Relaxed point defects in Sb8Se9S3 (P-1)

Each is one defect in a periodic cell, named by the atoms that it adds and removes. Nearby atoms may have rearranged, and its site needn't be the most stable one. Unless it was free, the lattice is the bulk crystal's, which may come from another functional.

One interstitial K atom (KS12Sb32Se36, charge +1), loosely relaxed in r2SCAN+rVV10:
81
Lattice="3.9864 -0.0752 11.9269 7.8904 11.5431 -0.0121 -7.9058 11.5371 0.0012" pbc="T T T"
Sb -4.952 9.545 0.33
Sb -0.953 9.555 0.344
Sb 2.937 9.615 0.302
Sb -0.945 21.094 0.334
S 2.977 4.501 0.415
Se -0.962 4.26 0.541
Se -1.003 15.801 0.536
S 2.952 15.936 0.53
S -6.9 10.775 1.415
S 0.983 10.832 1.372
Se 4.941 10.946 1.507
Se -2.938 10.857 1.577
K -4.995 13.251 1.573
Sb -3.035 17.666 1.619
Sb -3.02 6.095 1.659
Sb 1.013 6.206 1.7
Sb 0.978 17.726 1.718
Se -0.983 7.959 2.446
Se -1.039 19.516 2.441
Se 2.965 8.006 2.464
Se 2.958 19.507 2.478
Se 0.976 13.641 3.45
Se 4.955 13.696 3.5
Se -2.813 13.705 3.639
Se 0.841 2.101 3.688
Sb 2.982 11.887 4.24
Sb -0.99 11.822 4.318
Sb 6.85 11.823 4.336
Se 2.94 4.997 4.443
Se 2.963 16.604 4.439
Se -0.99 16.685 4.402
Se -0.99 5.114 4.453
Sb -4.887 11.806 4.52
Se 1.009 9.927 5.388
Se 1.021 21.531 5.415
S 4.89 10.048 5.494
S -2.984 10.136 5.496
Sb 0.966 15.256 5.57
Sb 0.952 3.78 5.742
Sb 4.926 15.269 5.651
Sb -2.942 15.359 5.712
Sb -0.995 7.666 6.284
Sb 6.92 7.725 6.264
Sb 2.99 7.841 6.313
Sb 2.999 19.294 6.355
S -0.949 12.781 6.59
S 6.858 12.785 6.601
Se 2.945 12.972 6.601
Se 2.98 1.495 6.764
Se 0.998 17.913 7.448
Se 0.995 6.383 7.468
Se 4.967 6.378 7.467
Se 4.932 17.857 7.526
Sb 4.952 11.111 7.718
Sb 0.935 11.045 7.751
Sb -2.872 11.111 7.774
Sb 8.849 11.056 7.807
Se -1.008 9.206 8.482
Se 2.955 9.243 8.526
Se 6.903 9.225 8.485
Se 2.977 20.817 8.524
Se 4.967 3.603 9.22
Se 1.066 15.081 9.198
Se 1.002 3.472 9.417
Se 5.022 15.018 9.418
Sb 2.93 5.351 10.131
Sb 3.062 16.851 10.103
Sb 7.04 5.528 10.154
Sb 6.995 16.873 10.204
Se -0.938 12.081 10.31
Se 6.947 12.089 10.376
S 3.096 12.162 10.391
S 10.779 12.173 10.404
Sb 4.778 2.02 11.211
Se 4.978 7.215 11.244
Sb 1.207 13.53 11.244
S 1.031 18.629 11.3
Se 4.964 18.74 11.281
S 1.033 7.054 11.353
Sb 4.952 13.45 11.559
Sb 8.915 13.453 11.589

One interstitial K atom (KS12Sb32Se36, charge -1), relaxed in r2SCAN+rVV10:
81
Lattice="3.9864 -0.0752 11.9269 7.8904 11.5431 -0.0121 -7.9058 11.5371 0.0012" pbc="T T T"
Sb 3.091 9.222 0.146
Sb -0.976 9.488 0.114
Sb 1.142 13.066 0.121
Sb -4.88 9.581 0.293
Sb -0.781 21.141 0.269
S 3.097 16.234 0.481
Se -0.87 4.341 0.72
S 3.075 4.456 0.684
Se -0.892 15.889 0.768
S 1.086 10.746 1.197
S -6.77 10.877 1.387
Se 5.164 10.953 1.432
Se -2.873 10.928 1.471
Sb -2.914 6.301 1.65
Sb 1.035 6.275 1.79
Sb -2.873 17.711 1.764
Sb 1.158 17.784 1.76
Se 3.3 13.675 2.016
Se -0.896 8.151 2.407
Se 3.06 8.146 2.532
Se -0.881 19.622 2.476
Se 3.058 19.662 2.519
Se 0.988 2.205 3.44
Se 0.548 13.467 3.484
Se -2.976 13.786 3.506
Sb 2.54 11.778 3.678
K 5.614 14.518 3.819
Sb -4.999 12.115 4.186
Se -0.563 5.516 4.31
Sb -1.264 11.801 4.28
Sb 6.9 11.311 4.385
Se 3.098 5.112 4.47
Se -0.976 16.695 4.479
Se 3.057 16.666 4.492
Se 0.86 9.799 5.319
S 4.995 9.906 5.36
Se 0.997 21.46 5.352
Sb 1.013 3.937 5.576
S -3.107 9.812 5.618
Sb -2.834 15.404 5.713
Se 3.032 12.813 6.105
Sb 1.407 15.665 6.224
Sb 6.858 7.587 6.254
Sb 2.984 7.687 6.295
Sb -0.915 7.846 6.259
Sb 3.044 19.43 6.335
S 6.833 12.735 6.37
Se 2.941 1.402 6.641
S -1.123 12.685 6.586
Sb 4.307 15.628 6.824
Se 1.043 6.381 7.48
Sb 4.876 11.16 7.52
Se 4.919 6.325 7.566
Sb 0.924 11.066 7.615
Se 0.957 17.921 7.617
Sb -3.016 11.121 7.737
Se 4.861 18.075 7.712
Sb 8.74 11.078 7.758
Se 2.973 9.315 8.398
Se 6.828 9.258 8.44
Se -0.953 9.275 8.544
Se 2.767 20.839 8.55
Se 5.112 3.442 9.487
Se 1.104 3.462 9.457
Se 1.135 14.979 9.542
Se 5.097 15.09 9.585
Sb 7.096 16.962 10.11
Sb 3.044 5.093 10.173
Sb -0.792 16.81 10.346
Sb 3.111 16.775 10.283
S 3.3 0.521 10.415
Se -0.782 12.089 10.385
Se 7.036 12.162 10.356
S 3.085 12.159 10.508
S 1.171 7.247 11.347
Se 5.108 7.342 11.264
Se 5.074 18.775 11.297
S 1.08 18.704 11.438
Sb 5.069 1.768 11.596
Sb 1.223 13.31 11.686
Sb 9.052 13.125 11.786

One interstitial K atom (KS12Sb32Se36, atomic moments summing to 0.5 μB), relaxed in r2SCAN+rVV10:
81
Lattice="3.9864 -0.0752 11.9269 7.8904 11.5431 -0.0121 -7.9058 11.5371 0.0012" pbc="T T T"
Sb 2.839 9.342 0.14
Sb -0.83 9.384 0.144
Sb -0.978 21.268 0.204
Sb -4.932 9.671 0.281
S -4.807 15.497 0.318
Se -1.072 4.003 0.526
Se -0.948 15.802 0.585
S 2.976 15.938 0.555
S 1.016 10.77 1.181
S -6.92 10.783 1.369
Se 5.103 11.042 1.483
Se -3.148 11.09 1.512
Sb -3.104 5.983 1.599
Sb -2.854 17.546 1.567
Sb 1.006 17.773 1.687
K 1.162 5.486 1.933
Se -1.061 19.478 2.316
Se 2.985 19.518 2.411
Se -1.25 8.209 2.492
Se 3.214 8.196 2.514
Se 1.002 2.197 3.427
Se 1 13.716 3.363
Se -2.956 13.805 3.447
Se 5.009 13.784 3.457
Sb 0.961 8.088 3.838
Sb -4.858 11.955 4.124
Sb -1.012 11.915 4.205
Sb 3.008 11.946 4.16
Sb 6.86 11.874 4.177
Se 3.019 16.635 4.409
Se -0.994 16.655 4.359
Se -0.96 5.175 4.483
Se 2.991 5.125 4.562
S 4.935 10.165 5.348
Se 1.028 21.486 5.275
S -2.908 10.173 5.389
Se 1.018 10.254 5.415
Sb 1 15.286 5.517
Sb 0.99 3.724 5.635
Sb -2.902 15.261 5.679
Sb 4.962 15.287 5.651
Sb 6.922 7.749 6.174
Sb 2.996 19.367 6.257
Sb -0.972 7.677 6.447
Sb 3.028 7.675 6.438
S -0.995 12.956 6.44
Se 2.997 1.491 6.536
S 6.93 12.866 6.458
Se 2.985 13.043 6.525
Se 1.003 17.959 7.373
Se 5.01 6.361 7.541
Se 1.029 6.349 7.595
Sb 8.893 11.07 7.628
Sb -2.903 11.248 7.596
Sb 5.047 11.211 7.589
Se 4.921 17.906 7.55
Sb 1.038 11.169 7.975
Se 6.928 9.274 8.347
Se 3.006 20.887 8.414
Se -0.95 9.335 8.511
Se 2.989 9.372 8.5
Se 4.962 3.301 9.32
Se 1.138 14.909 9.263
Se 1.012 3.363 9.35
Se 5.046 14.995 9.441
Sb 2.938 5.053 10.123
Sb -0.766 16.604 10.114
Sb 3.083 16.781 10.106
Se 6.932 11.999 10.234
Sb 7.002 16.854 10.204
Se -0.9 12.067 10.341
S 3.079 12.127 10.394
S 10.859 12.103 10.464
Se 4.998 18.665 11.199
S 1.11 6.961 11.323
Se 4.97 7.525 11.265
S 0.935 18.443 11.253
Sb 4.96 1.909 11.535
Sb 5 13.234 11.517
Sb 8.946 13.287 11.598
Sb 1.082 13.367 11.589
